Relaxed point defects in SnZnGeO5 (Pnnm)

Each is one defect in a periodic cell, named by the atoms that it adds and removes. Nearby atoms may have rearranged, and its site needn't be the most stable one. Unless it was free, the lattice is the bulk crystal's, which may come from another functional.

O in place of one Ge atom (Ge7O41Sn8Zn8, charge -1, atomic moments summing to 0.9 μB), loosely relaxed in r2SCAN:
64
Lattice="8.2787 0 6.1928 -8.2787 0 6.1928 0 -8.5638 6.1928" pbc="T T T"
Zn -2.996 -1.137 3.139
O 0.609 -1.272 3.156
O 3.315 -0.83 3.49
O 2.302 -3.242 4.566
O -1.72 -1.239 4.768
O 0.86 -5.514 5.148
O -0.765 -7.387 6.218
Zn -1.188 -5.521 6.174
O -0.618 -3.646 6.231
O -3.339 -3.192 6.218
Zn 1.279 -3.135 6.217
Ge -1.728 -2.278 6.213
Ge 6.327 -2.045 6.233
O 0.649 -1.211 6.218
O 4.723 -2.849 6.261
Sn 0.093 -8.502 7.717
O -1.718 -1.281 7.689
O 6.552 -1.069 7.714
Sn -0.018 -0.022 7.726
O 1.707 -7.479 7.811
Sn -4.128 -4.269 7.844
Sn 4.156 -4.234 7.805
O -5.853 -3.04 7.841
O -2.341 -5.413 7.861
O 2.249 -3.241 7.919
Zn 2.986 -7.45 9.155
Ge 6.002 -6.41 9.215
O 3.288 -0.882 9.24
Ge -2.206 -6.406 9.348
O -4.793 -5.454 9.318
O 3.553 -5.477 9.321
O -3.437 -3.103 9.341
O 4.827 -3.095 9.346
Ge 2.163 -2.172 9.349
O 0.582 -1.239 9.333
Zn -3.052 -1.114 9.281
O -3.293 -7.741 9.404
O -0.663 -7.361 9.36
Ge -6.058 -2.118 9.371
O -6.607 -7.547 10.656
O 5.895 -5.496 10.759
O -2.284 -5.353 10.77
Sn 4.148 -4.305 10.819
O 2.345 -3.189 10.816
Sn 0.022 -8.557 10.896
Sn -4.109 -4.264 10.869
Sn -0.133 -0.004 10.899
O 1.76 -7.38 10.964
O -1.915 -1.007 10.953
O -6.562 -6.438 11.618
O -0.875 -3.379 12.226
O -0.707 -7.415 12.419
Ge 1.897 -6.418 12.441
O 3.489 -5.472 12.437
Zn -1.126 -5.369 12.422
O -4.688 -5.252 12.447
Zn 1.084 -3.122 12.442
O 0.631 -1.161 12.356
O 0.822 -5.091 12.652
O 1.806 -7.51 13.852
O -2.23 -5.237 14.079
O -3.317 -7.742 15.09
Zn 3.072 -7.451 15.408
O -0.704 -7.382 15.47

O in place of one Sn atom (Ge8O41Sn7Zn8, charge -2), loosely relaxed in r2SCAN:
64
Lattice="8.2787 0 6.1928 -8.2787 0 6.1928 0 -8.5638 6.1928" pbc="T T T"
Zn -3.025 -1.054 3.114
O 0.514 -1.475 3.229
O 2.411 -3.137 4.578
Sn 0.042 -0.033 4.554
O -1.803 -1.162 4.756
O 0.773 -5.283 5.972
Zn 1.136 -3.23 6.145
O -3.439 -3.082 6.224
O 4.944 -3.1 6.193
O 0.586 -1.193 6.199
Zn -1.145 -5.399 6.293
Ge -1.847 -2.092 6.272
O -0.795 -3.442 6.528
O -1.252 -8.252 7.338
O 6.02 -0.805 7.305
O 2.087 -7.451 7.596
O -1.848 -0.965 7.664
Sn -4.133 -4.343 7.793
Sn 4.253 -4.297 7.75
O -5.955 -3.289 7.842
O 2.364 -3.268 7.785
O -2.388 -5.525 7.867
O 3.323 -0.781 8.883
O -4.989 -0.921 9.116
O -3.381 -3.147 9.215
O 4.895 -3.045 9.232
Ge 2.267 -2.122 9.155
O 0.683 -1.196 9.22
Zn 3.041 -7.484 9.251
Zn -5.23 -7.408 9.285
O -4.837 -5.447 9.337
O 3.564 -5.412 9.315
Ge -6.165 -2.174 9.256
Zn -3.055 -1.148 9.324
Ge 6.035 -6.458 9.426
Ge -2.095 -6.415 9.417
O -0.486 -7.1 9.515
O -3.261 -7.688 9.635
O 4.957 -7.759 9.748
O 2.472 -2.97 10.717
O -2.289 -5.25 10.783
O 6.026 -5.266 10.771
Sn -4.084 -4.201 10.786
Sn 4.19 -4.182 10.779
O -1.704 -1.4 10.778
O -6.481 -7.609 10.941
O 1.935 -7.611 10.945
Sn 0.014 -0.13 10.929
O 0.841 -5.078 11.857
Ge 1.881 -6.412 12.25
O 7.091 -7.555 12.269
O -0.561 -7.344 12.341
O -4.771 -5.413 12.33
O 3.479 -5.435 12.34
O 0.286 -1.486 12.331
Ge -6.279 -6.499 12.383
Zn -1.106 -5.42 12.39
Zn 1.145 -3.236 12.445
Ge -1.578 -2.167 12.404
O -0.847 -3.585 13.11
O 1.737 -7.244 13.838
Sn 0.015 -8.499 13.869
O -2.401 -5.64 14.041
O -0.646 -7.403 15.563

O in place of one Sn atom (Ge8O41Sn7Zn8, charge -4), loosely relaxed in r2SCAN:
64
Lattice="8.2787 0 6.1928 -8.2787 0 6.1928 0 -8.5638 6.1928" pbc="T T T"
O 0.553 -1.352 3.14
Ge 2.108 -2.159 3.221
O 3.318 -0.966 3.545
O 2.212 -3.325 4.607
O -1.861 -1.087 4.673
O -0.789 -3.462 6.118
Ge -1.851 -2.095 6.129
O 0.532 -1.184 6.071
O -3.439 -3.099 6.177
O 4.73 -3.122 6.166
Zn -1.081 -5.395 6.315
Ge 6.239 -2.039 6.322
Ge 1.792 -6.699 6.402
Zn 1.156 -3.228 6.369
O 0.172 -7.914 6.7
O 0.835 -5.269 6.763
O 5.857 -0.856 7.491
O -1.869 -1.087 7.597
Sn 4.009 -4.262 7.786
Sn -4.144 -4.249 7.79
O -2.367 -5.365 7.879
O -5.89 -3.065 7.864
O 2.288 -3.062 8.026
O 0.532 -1.155 9.071
O -4.91 -5.424 9.236
O 4.91 -3.156 9.245
Zn 3.095 -7.57 9.294
Ge 6.053 -6.426 9.262
O 3.64 -5.576 9.284
O -3.436 -3.149 9.318
Zn 5.166 -1.093 9.256
Zn -5.291 -7.44 9.365
O -0.548 -7.061 9.411
Ge -2.155 -6.37 9.366
Zn -2.996 -1.199 9.367
O 5.065 -7.815 9.512
O -3.329 -7.626 9.512
O 3.241 -0.857 9.526
Ge 2.04 -2.106 9.676
Sn -0.025 -8.526 10.672
O 6.039 -5.375 10.723
O 2.415 -3.55 10.725
O -6.633 -7.23 10.849
O -2.356 -5.274 10.799
Sn -4.228 -4.332 10.809
Sn 4.262 -4.33 10.762
O 1.827 -7.406 10.894
O -1.664 -1.28 10.92
Sn 0.032 -0.034 10.858
O 1.248 -1.542 11.349
O 7.255 -7.322 12.095
O -0.669 -7.341 12.278
Ge 1.942 -6.418 12.36
O 3.55 -5.51 12.399
O -4.901 -5.418 12.39
Zn -1.138 -5.31 12.424
O 0.83 -5.1 12.521
Zn 1.128 -3.131 12.463
O -0.834 -3.271 12.788
O -5.638 -7.77 13.649
Sn -0.02 -8.513 13.766
O 1.851 -7.489 13.788
O -2.404 -5.459 13.969
O -0.622 -7.32 15.371

O in place of one Sn atom (Ge8O41Sn7Zn8, charge -6), loosely relaxed in r2SCAN:
64
Lattice="8.2787 0 6.1928 -8.2787 0 6.1928 0 -8.5638 6.1928" pbc="T T T"
Zn -2.826 -0.663 2.922
O 0.569 -1.524 3.199
O 3.344 -0.957 3.395
O 2.278 -3.337 4.56
O -1.854 -1.124 4.691
O 0.653 -1.285 5.979
O 4.81 -3.207 6.133
Ge -1.897 -2.191 6.079
Zn -1.185 -5.509 6.213
O -0.811 -3.541 6.167
Zn 1.13 -3.294 6.221
O -3.502 -3.124 6.156
Ge 1.999 -6.627 6.336
O 0.778 -5.403 6.551
O 5.634 -0.932 7.228
O 2.347 -7.81 7.526
Sn 0.142 -0.185 7.547
O -1.761 -1.193 7.566
Sn -4.14 -4.383 7.739
Sn 4.333 -4.393 7.73
O 2.403 -3.177 7.737
O -2.346 -5.491 7.838
O -5.853 -3.069 7.778
O -1.031 -8.011 8.893
O 3.361 -5.467 9.205
O -5.072 -5.386 9.208
O -3.474 -3.178 9.187
O 4.505 -3.033 9.249
Ge 2.498 -2.188 9.224
O 0.811 -1.295 9.186
Zn -3.011 -1.191 9.24
Zn 3.143 -7.505 9.254
Zn -5.231 -7.371 9.343
Ge -6.113 -2.198 9.336
Ge -1.859 -6.383 9.408
O 3.416 -0.738 9.411
Ge 6.28 -6.521 9.569
O -3.314 -7.391 9.724
O -0.256 -6.02 10.134
Sn 0.034 -8.473 10.526
O 5.865 -5.097 10.652
Sn 4.01 -4.32 10.745
O -1.693 -1.409 10.677
O -2.46 -5.226 10.795
Sn -4.191 -4.308 10.757
O 2.286 -3.139 10.77
Sn -0.018 -0.072 10.785
O -6.56 -7.458 10.946
O 1.939 -7.525 10.867
O 7.044 -7.118 11.285
Zn -0.948 -5.34 12.055
O -0.327 -7.407 12.305
Ge 1.811 -6.546 12.348
O 3.5 -5.57 12.324
O -4.814 -5.529 12.363
Ge -1.769 -1.993 12.398
O 0.212 -1.209 12.371
Zn 1.058 -3.029 12.506
O 0.956 -5.074 12.629
O -0.887 -3.457 12.79
O 1.978 -7.625 13.763
O -2.242 -5.548 14.173
O -0.483 -7.518 15.212
O -3.203 -7.764 15.569

O in place of one Sn atom (Ge8O41Sn7Zn8, charge -3, atomic moments summing to 0.9 μB), loosely relaxed in r2SCAN:
64
Lattice="8.2787 0 6.1928 -8.2787 0 6.1928 0 -8.5638 6.1928" pbc="T T T"
O 0.525 -1.382 3.129
Ge 2.094 -2.155 3.202
O 3.31 -0.945 3.431
O 2.266 -3.289 4.613
O -1.85 -1.091 4.692
Ge -1.905 -2.097 6.143
O 0.661 -1.138 6.052
O -0.77 -3.407 6.178
O -3.446 -3.125 6.188
O 4.739 -3.098 6.177
Ge 1.981 -6.544 6.337
Ge 6.257 -2.029 6.329
Zn -1.096 -5.323 6.359
Zn 1.179 -3.139 6.356
O 0.825 -5.273 6.636
O -0.283 -8.141 6.785
O 2.385 -7.753 7.474
O 5.868 -0.864 7.514
O -1.859 -1.07 7.592
Sn -4.165 -4.278 7.801
Sn 4.075 -4.21 7.814
O -2.377 -5.398 7.886
O -5.908 -3.108 7.872
O 2.32 -3.074 8.014
O 0.538 -1.196 9.046
Zn 3.062 -7.544 9.26
Ge 6.088 -6.431 9.26
O 3.618 -5.557 9.251
O -4.896 -5.431 9.285
O -3.413 -3.135 9.282
O 4.942 -3.147 9.304
Zn -3.006 -1.176 9.328
Zn 5.171 -1.083 9.289
O 5.047 -7.792 9.424
Zn -5.293 -7.448 9.354
O -0.543 -7.061 9.42
Ge -2.15 -6.38 9.394
O 3.233 -0.86 9.529
O -3.335 -7.627 9.554
Ge 2.051 -2.128 9.67
Sn -0.006 -8.538 10.66
O 2.431 -3.549 10.733
O 6.052 -5.417 10.755
O -2.336 -5.253 10.803
Sn 4.26 -4.369 10.771
Sn -4.175 -4.276 10.794
Sn 0.041 -0.1 10.802
O 1.839 -7.409 10.887
O -6.665 -7.279 10.912
O -1.703 -1.224 10.93
O 1.256 -1.554 11.359
O 7.232 -7.35 12.122
O -0.661 -7.36 12.279
Ge 1.941 -6.429 12.354
O 3.554 -5.53 12.407
O -4.814 -5.416 12.39
Zn -1.121 -5.334 12.422
O 0.834 -5.107 12.501
Zn 1.139 -3.148 12.462
O -0.824 -3.267 12.75
Sn 0.005 -8.535 13.747
O 1.848 -7.467 13.809
O -2.354 -5.418 13.998
O -0.603 -7.356 15.402

O in place of one Sn atom (Ge8O41Sn7Zn8, charge -5, atomic moments summing to 0.8 μB), loosely relaxed in r2SCAN:
64
Lattice="8.2787 0 6.1928 -8.2787 0 6.1928 0 -8.5638 6.1928" pbc="T T T"
Zn -2.916 -0.856 3.004
O 0.535 -1.717 3.223
O 3.304 -0.99 3.221
Sn 0.069 -0.186 4.435
O 2.399 -3.332 4.593
O -1.828 -1.225 4.708
O 0.716 -1.297 6.071
Zn 1.143 -3.335 6.198
O 4.888 -3.219 6.173
O -3.552 -3.108 6.19
Ge -1.951 -2.214 6.168
Zn -1.162 -5.49 6.275
O 0.827 -5.357 6.294
O -0.828 -3.515 6.34
O 5.823 -0.852 7.361
O 2.309 -7.745 7.491
O -1.818 -1.114 7.575
Sn 0.082 -0.109 7.552
Sn -4.176 -4.426 7.74
O 2.401 -3.194 7.744
O -2.493 -5.593 7.756
Sn 4.291 -4.362 7.753
O -5.912 -3.235 7.793
O -0.673 -7.74 9.124
Zn 3.102 -7.5 9.211
O 3.375 -5.445 9.228
O -3.421 -3.227 9.186
Ge 2.391 -2.164 9.198
O 0.744 -1.271 9.169
Zn -5.17 -7.379 9.302
Ge -1.847 -6.351 9.348
O -4.965 -5.433 9.298
O -0.241 -5.445 9.25
O 4.566 -3.01 9.262
Ge -6.102 -2.296 9.323
Zn -3.023 -1.196 9.312
O 3.36 -0.736 9.274
O 5.022 -7.763 9.506
O -3.201 -7.492 9.649
Ge 6.245 -6.535 9.666
O 5.856 -5.091 10.711
O 1.855 -7.542 10.792
Sn -4.05 -4.326 10.795
Sn 4.003 -4.277 10.754
O 2.29 -3.08 10.756
O -1.703 -1.402 10.756
Sn -0.014 -0.057 10.793
O -6.511 -7.52 10.903
O -2.278 -5.318 10.851
O 7.061 -7.114 11.339
O -0.404 -7.425 12.207
Ge 1.738 -6.517 12.241
O 3.377 -5.523 12.297
O 0.779 -5.08 12.274
O 0.25 -1.246 12.349
Ge -6.24 -6.603 12.441
O -4.732 -5.545 12.352
Zn -1.167 -5.345 12.512
Zn 1.042 -3.092 12.477
Ge -1.652 -1.944 12.5
O -0.874 -3.418 13.038
O 1.871 -7.495 13.734
O -2.285 -5.584 14.21
O -0.532 -7.486 15.23

Zn in place of one O atom (Ge8O39Sn8Zn9, charge +2), loosely relaxed in r2SCAN:
64
Lattice="8.2787 0 6.1928 -8.2787 0 6.1928 0 -8.5638 6.1928" pbc="T T T"
O 0.653 -1.158 3.062
Zn -3.01 -1.129 3.104
O 3.309 -0.82 3.483
O 2.122 -3.279 4.505
O -1.664 -1.296 4.693
Zn 0.691 -4.661 4.775
Ge 1.752 -6.415 6.037
O -0.503 -3.692 6.059
O -0.51 -7.263 6.155
O -3.246 -3.271 6.219
O 4.659 -2.999 6.194
Ge -1.669 -2.298 6.162
Ge 6.26 -2.045 6.192
O 0.62 -1.137 6.186
Zn -1.442 -5.574 6.259
Zn 1.491 -2.765 6.366
O 1.739 -7.321 7.609
O 6.425 -0.972 7.623
Sn 0.002 -8.527 7.685
O -1.649 -1.353 7.67
Sn -4.199 -4.293 7.811
Sn 4.169 -4.316 7.798
O -5.915 -3.074 7.803
O -2.441 -5.475 7.904
O 2.271 -3.371 7.958
O 3.327 -0.886 8.828
Zn 3.007 -7.461 9.198
Ge 5.989 -6.457 9.198
Zn -3.012 -1.135 9.249
O -0.669 -7.344 9.273
O -4.889 -5.466 9.32
O 3.587 -5.529 9.325
O -3.596 -3.082 9.318
O 4.806 -3.103 9.298
Ge -6.044 -2.095 9.284
Ge 2.259 -2.148 9.302
O 0.657 -1.23 9.28
Ge -2.261 -6.454 9.396
O -3.332 -7.765 9.683
O 5.942 -5.477 10.708
O -2.303 -5.316 10.764
Sn -4.108 -4.327 10.821
Sn 4.16 -4.282 10.801
O 2.433 -3.067 10.821
Sn -0.022 -8.517 10.86
O -6.425 -7.648 10.895
O 1.746 -7.398 10.891
O -1.858 -1.001 10.927
Sn 0.005 -0.052 10.857
O -0.755 -7.399 12.38
Ge 1.904 -6.416 12.37
O 3.502 -5.482 12.39
O -4.857 -5.423 12.394
Zn -1.102 -5.36 12.398
O 0.832 -5.073 12.425
O -0.919 -3.362 12.367
Zn 1.062 -3.121 12.373
O 0.655 -1.158 12.405
O 1.749 -7.421 13.837
Sn -0.036 -8.526 13.902
O -2.282 -5.305 14.026
O -3.303 -7.792 15.007
Zn 3.018 -7.515 15.458
O -0.658 -7.349 15.5

Zn in place of one O atom (Ge8O39Sn8Zn9, charge +4), loosely relaxed in r2SCAN:
64
Lattice="8.2787 0 6.1928 -8.2787 0 6.1928 0 -8.5638 6.1928" pbc="T T T"
Sn -0.201 -0.136 1.577
O 0.644 -1.151 3.116
Zn -3.091 -1.062 3.283
O 2.328 -2.939 4.473
O -1.82 -0.996 4.754
O -0.773 -3.459 5.786
Ge 1.688 -6.084 5.979
Ge -1.819 -2.136 6.125
O -3.501 -2.981 6.17
Zn 1.158 -3.012 6.229
O 4.704 -3.035 6.178
Zn -5.337 -1.26 6.225
O 0.636 -1.155 6.19
O -0.281 -7.252 6.326
Zn -1.19 -5.297 6.296
O 0.813 -4.971 6.904
O -5.918 -3.06 7.624
Sn -4.162 -4.221 7.736
O -1.655 -1.261 7.679
O 6.341 -1.109 7.656
Sn 0.058 -0.008 7.728
Sn 4.05 -4.247 7.785
O -2.349 -5.24 7.888
O 2.431 -2.883 7.894
O -5.319 -0.549 8.236
O -3.373 -7.705 9.087
Ge -5.965 -2.018 9.11
O -3.796 -2.791 9.228
Zn -5.246 -7.325 9.323
O -0.677 -7.333 9.278
Ge 6.009 -6.466 9.313
Ge -2.27 -6.369 9.289
O 3.403 -5.496 9.254
O -4.856 -5.319 9.267
O 4.619 -3.019 9.334
Zn -2.784 -1.117 9.256
Zn 3.089 -7.464 9.411
O 0.788 -1.108 9.363
O 4.965 -7.854 9.521
Ge 2.341 -2.119 9.505
O 3.274 -0.856 10.399
O -2.431 -5.335 10.739
O 5.906 -5.443 10.778
Sn 4.134 -4.358 10.8
Sn -4.188 -4.142 10.753
Sn -0.008 -8.507 10.91
O 1.862 -7.526 10.944
O -6.546 -7.208 10.854
O 2.293 -3.304 10.858
O -1.694 -1.105 10.99
O -4.934 -5.343 12.303
Ge 1.991 -6.513 12.432
Zn -1.201 -5.477 12.442
O 3.535 -5.517 12.408
Zn 0.989 -3.394 12.363
Ge -1.993 -2.158 12.404
O 0.86 -1.07 12.443
O -0.725 -7.42 12.451
O 0.793 -5.293 12.471
O -0.901 -3.472 12.518
O 1.908 -7.56 13.89
O -2.489 -5.462 14.042
O -0.673 -7.39 15.509
Sn 0.039 -8.534 17.096

Zn in place of one O atom (Ge8O39Sn8Zn9, charge +3, atomic moments summing to 0.7 μB), loosely relaxed in r2SCAN:
64
Lattice="8.2787 0 6.1928 -8.2787 0 6.1928 0 -8.5638 6.1928" pbc="T T T"
Sn -0.231 -0.119 1.571
O 0.687 -1.114 3.102
Zn -3.098 -1.047 3.279
O 2.326 -2.929 4.469
O -1.817 -0.99 4.758
O -0.806 -3.47 5.772
Ge -1.828 -2.136 6.125
Zn 1.143 -3.101 6.187
O -3.515 -2.973 6.169
O 4.704 -2.986 6.16
Zn -5.369 -1.196 6.238
O 0.637 -1.196 6.186
O -0.585 -7.341 6.315
Ge 1.906 -6.324 6.338
Zn -1.113 -5.353 6.253
O 0.832 -5.017 6.727
O -5.918 -3.075 7.628
Sn -4.149 -4.222 7.74
O -1.661 -1.259 7.679
O 6.363 -1.186 7.679
Sn 0.067 -0.032 7.722
Sn 4.093 -4.189 7.789
O -2.339 -5.242 7.871
O 2.432 -2.863 7.903
O -5.256 -0.575 8.225
O -3.423 -7.709 9.081
Ge -5.934 -2.025 9.104
O 3.422 -5.463 9.235
O -3.802 -2.788 9.237
Zn 3.063 -7.424 9.323
O -0.714 -7.347 9.292
Ge -2.305 -6.374 9.272
Ge 6.018 -6.445 9.299
O -4.836 -5.334 9.263
Zn -2.814 -1.088 9.253
Zn -5.308 -7.325 9.413
O 4.641 -2.993 9.351
O 0.786 -1.092 9.381
O 4.947 -7.817 9.484
Ge 2.326 -2.115 9.52
O 3.266 -0.865 10.442
O -2.438 -5.35 10.731
O 5.902 -5.437 10.769
Sn 4.139 -4.349 10.796
Sn -4.213 -4.151 10.761
O 2.281 -3.324 10.848
Sn 0.009 -8.524 10.909
O 1.862 -7.499 10.93
O -6.589 -7.16 10.935
O -1.694 -1.078 10.959
O -0.696 -7.426 12.443
Ge 1.987 -6.516 12.446
Zn -1.197 -5.477 12.415
O 3.531 -5.514 12.406
O -4.838 -5.289 12.351
O -0.904 -3.471 12.385
Zn 0.989 -3.376 12.37
Ge -1.984 -2.139 12.36
O 0.855 -1.053 12.447
O 0.797 -5.285 12.555
O 1.921 -7.585 13.891
O -2.439 -5.411 14.044
O -0.678 -7.385 15.473
Sn 0.041 -8.459 17.108

Zn in place of one Ge atom (Ge7O40Sn8Zn9, charge -2), loosely relaxed in r2SCAN:
64
Lattice="8.2787 0 6.1928 -8.2787 0 6.1928 0 -8.5638 6.1928" pbc="T T T"
O 0.667 -1.211 3.047
Zn -3.036 -1.078 3.078
O 2.491 -2.909 4.515
Sn 0.002 -0.094 4.666
O -1.716 -1.324 4.752
O 0.753 -5.005 5.506
O -0.772 -7.398 6.126
Zn -1.016 -5.382 6.162
Zn 1.083 -3.254 6.155
O -3.493 -3.08 6.211
O 4.884 -2.966 6.214
O 0.625 -1.223 6.228
Ge -1.884 -2.15 6.336
O -0.878 -3.456 6.835
O -1.884 -0.906 7.63
Sn 0.03 -8.425 7.681
O 1.66 -7.294 7.744
Sn 4.175 -4.275 7.74
O 6.472 -0.954 7.694
O -2.419 -5.624 7.817
Sn -4.096 -4.355 7.772
O -5.968 -3.328 7.797
O 2.296 -3.285 7.799
O -4.924 -0.839 8.742
O 3.316 -0.803 8.718
Ge -6.015 -2.119 9.132
Ge 2.231 -2.091 9.122
Zn 2.985 -7.448 9.18
O -3.415 -3.089 9.208
O 4.824 -3.054 9.236
O 0.618 -1.221 9.19
O -4.722 -5.467 9.328
O 3.527 -5.435 9.295
Zn -3.016 -1.079 9.307
O -0.713 -7.396 9.361
Ge -2.291 -6.435 9.413
Ge 5.994 -6.406 9.399
O 4.911 -7.718 9.738
O -3.347 -7.754 9.807
O -2.243 -5.224 10.724
O 2.422 -2.945 10.7
O -6.46 -7.739 10.806
O 5.961 -5.238 10.76
Sn -4.1 -4.153 10.794
Sn 4.135 -4.191 10.762
O 1.865 -7.623 10.905
O -1.696 -1.261 10.897
Sn 0.022 -0.009 10.863
O 0.836 -5.101 11.843
Zn -6.356 -6.388 12.22
Ge 1.89 -6.418 12.227
O -0.633 -7.368 12.31
O 3.471 -5.455 12.322
O -4.689 -5.302 12.326
Zn 1.133 -3.179 12.349
Zn -1.109 -5.385 12.376
O 0.515 -1.241 12.427
Ge -1.771 -2.086 12.495
O -0.794 -3.482 12.848
O 1.709 -7.25 13.801
Sn -0.008 -8.493 13.872
O -2.377 -5.533 14.037
Zn 2.989 -7.451 15.498
O -0.711 -7.369 15.475

Zn in place of one Ge atom (Ge7O40Sn8Zn9, charge -1, atomic moments summing to 0.9 μB), loosely relaxed in r2SCAN:
64
Lattice="8.2787 0 6.1928 -8.2787 0 6.1928 0 -8.5638 6.1928" pbc="T T T"
O 0.653 -1.217 3.05
Zn -3.029 -1.083 3.086
O 2.468 -2.945 4.499
O -1.691 -1.349 4.74
Sn 0.002 -0.077 4.663
O 0.729 -4.979 5.52
O -0.738 -7.359 6.142
Zn 1.916 -6.408 6.099
Zn 1.195 -3.155 6.129
Zn -1.121 -5.435 6.178
O -3.419 -3.13 6.218
O 4.857 -2.96 6.212
O 0.632 -1.217 6.224
Ge -1.819 -2.206 6.301
O -0.758 -3.542 6.715
O -1.819 -1.028 7.643
Sn 0.025 -8.443 7.692
Sn 4.171 -4.274 7.737
O 6.467 -0.945 7.68
O 1.646 -7.293 7.778
O -2.428 -5.601 7.842
Sn -4.124 -4.357 7.779
O -5.971 -3.313 7.784
O 2.29 -3.275 7.808
O -4.934 -0.841 8.762
O 3.311 -0.798 8.781
Ge -6.031 -2.116 9.126
Ge 2.229 -2.094 9.149
Zn 2.984 -7.448 9.193
O -3.418 -3.093 9.212
O 4.821 -3.055 9.233
O 0.627 -1.206 9.217
O -4.75 -5.46 9.34
O 3.527 -5.435 9.292
Zn -3.02 -1.092 9.287
O -0.711 -7.391 9.356
Ge -2.285 -6.44 9.423
Ge 5.988 -6.409 9.366
O 4.915 -7.726 9.69
O -3.345 -7.755 9.8
O 5.972 -5.254 10.742
O -2.257 -5.239 10.746
O 2.431 -2.962 10.713
O -6.538 -7.585 10.778
Sn -4.087 -4.162 10.799
Sn 4.142 -4.2 10.763
O 1.859 -7.616 10.907
O -1.714 -1.227 10.909
O 0.833 -5.107 11.877
Ge 1.901 -6.418 12.234
O -0.669 -7.391 12.321
O 3.482 -5.459 12.323
O -4.762 -5.267 12.328
Zn 1.124 -3.17 12.338
Zn -1.098 -5.385 12.382
O 0.567 -1.194 12.411
Ge -1.811 -2.083 12.486
O -0.798 -3.454 12.808
O 1.716 -7.268 13.796
Sn 0.003 -8.495 13.879
O -2.387 -5.517 14.016
O -0.72 -7.369 15.463
Zn 2.99 -7.443 15.504
Sn 0 -8.562 17.05

Zn in place of one Sn atom (Ge8O40Sn7Zn9, charge -2), loosely relaxed in r2SCAN:
64
Lattice="8.2787 0 6.1928 -8.2787 0 6.1928 0 -8.5638 6.1928" pbc="T T T"
O 0.575 -1.284 3.129
O 3.3 -0.881 3.139
O 2.34 -3.187 4.554
Sn 0 -0.001 4.619
O -1.844 -1.08 4.733
O -0.631 -7.333 6.177
Ge 1.91 -6.48 6.227
Zn -1.087 -5.434 6.208
O 0.879 -5.101 6.207
O -0.862 -3.434 6.194
O -3.535 -3.058 6.186
Zn 1.115 -3.149 6.178
O 4.756 -3.068 6.184
Ge -1.945 -2.104 6.183
O 0.657 -1.174 6.174
O 1.893 -7.498 7.639
O 6.383 -1.063 7.641
Zn 0 -8.562 7.686
O -1.824 -1.088 7.65
Sn 0 0 7.685
O -2.343 -5.386 7.831
Sn -4.14 -4.283 7.79
Sn 4.141 -4.282 7.765
O -5.939 -3.182 7.831
O 2.329 -3.168 7.83
Zn 3.019 -7.465 9.23
Zn 5.261 -1.096 9.232
O -3.301 -7.682 9.347
Zn -5.249 -7.426 9.32
O -0.576 -7.282 9.322
Ge -2.143 -6.411 9.291
Ge 6.092 -6.406 9.297
O 3.456 -5.451 9.279
O -4.875 -5.43 9.283
O -3.405 -3.134 9.28
O 4.823 -3.113 9.28
Ge -6.135 -2.153 9.289
Ge 2.186 -2.157 9.295
O 0.607 -1.214 9.279
Zn -3.031 -1.138 9.321
O 3.292 -0.846 9.299
O -2.336 -5.372 10.747
O 5.954 -5.361 10.739
O 2.326 -3.2 10.74
Sn -4.138 -4.281 10.791
Sn 4.139 -4.282 10.78
O -6.462 -7.452 10.914
O 1.845 -7.486 10.924
O -1.816 -1.116 10.913
Sn -0.001 0 10.96
O -0.655 -7.391 12.366
Ge 1.944 -6.461 12.373
O -4.754 -5.495 12.377
O 3.535 -5.506 12.378
Zn -1.114 -5.416 12.371
O 0.862 -5.13 12.378
O -0.879 -3.465 12.411
Zn 1.086 -3.129 12.401
Ge -1.905 -2.082 12.423
O 0.621 -1.232 12.373
O 1.823 -7.474 13.842
O -2.33 -5.399 14.022
O -3.292 -7.718 15.498
O -0.607 -7.35 15.472

Zn in place of one Sn atom (Ge8O40Sn7Zn9, charge -1, atomic moments summing to 0.9 μB), loosely relaxed in r2SCAN:
64
Lattice="8.2787 0 6.1928 -8.2787 0 6.1928 0 -8.5638 6.1928" pbc="T T T"
O 0.579 -1.277 3.119
Zn -3.02 -1.096 3.055
O 3.3 -0.88 3.161
O 2.333 -3.198 4.554
Sn 0 -0.001 4.618
O -1.832 -1.093 4.734
O -0.553 -7.318 6.2
Ge 1.913 -6.505 6.225
Zn -1.087 -5.424 6.206
O 0.858 -5.122 6.173
O -0.85 -3.443 6.207
O -3.521 -3.072 6.187
Zn 1.119 -3.148 6.174
O 4.782 -3.081 6.186
Ge -1.941 -2.106 6.187
O 0.655 -1.182 6.172
O 1.891 -7.51 7.644
O 6.385 -1.051 7.649
Zn -0.001 -8.562 7.719
O -1.815 -1.094 7.654
Sn 0 0.001 7.68
O -2.338 -5.4 7.819
Sn -4.14 -4.283 7.792
Sn 4.139 -4.282 7.772
O -5.943 -3.169 7.818
O 2.318 -3.188 7.826
Zn 3.019 -7.468 9.243
Zn -5.245 -7.43 9.311
O -0.579 -7.288 9.313
Ge -2.145 -6.412 9.295
Ge 6.089 -6.401 9.288
O 3.465 -5.456 9.286
O -4.866 -5.436 9.28
O -3.412 -3.128 9.278
O 4.813 -3.108 9.286
Ge -6.134 -2.153 9.292
Ge 2.189 -2.163 9.285
O 0.608 -1.217 9.281
Zn -3.033 -1.133 9.313
O 3.29 -0.848 9.27
O -3.3 -7.685 9.368
O -2.33 -5.363 10.747
O 5.964 -5.376 10.753
Sn -4.138 -4.281 10.786
Sn 4.139 -4.281 10.78
O 2.317 -3.182 10.754
O -6.461 -7.483 10.916
O 1.835 -7.475 10.924
O -1.817 -1.085 10.918
Sn -0.001 0 10.928
O -0.654 -7.382 12.363
Ge 1.941 -6.458 12.375
O -4.781 -5.483 12.378
O 3.521 -5.493 12.378
Zn -1.119 -5.416 12.368
O 0.85 -5.121 12.387
O -0.858 -3.443 12.38
Zn 1.087 -3.14 12.398
Ge -1.91 -2.057 12.424
O 0.547 -1.246 12.395
O 1.813 -7.466 13.845
O -2.32 -5.379 14.019
O -3.291 -7.715 15.475
O -0.609 -7.347 15.474
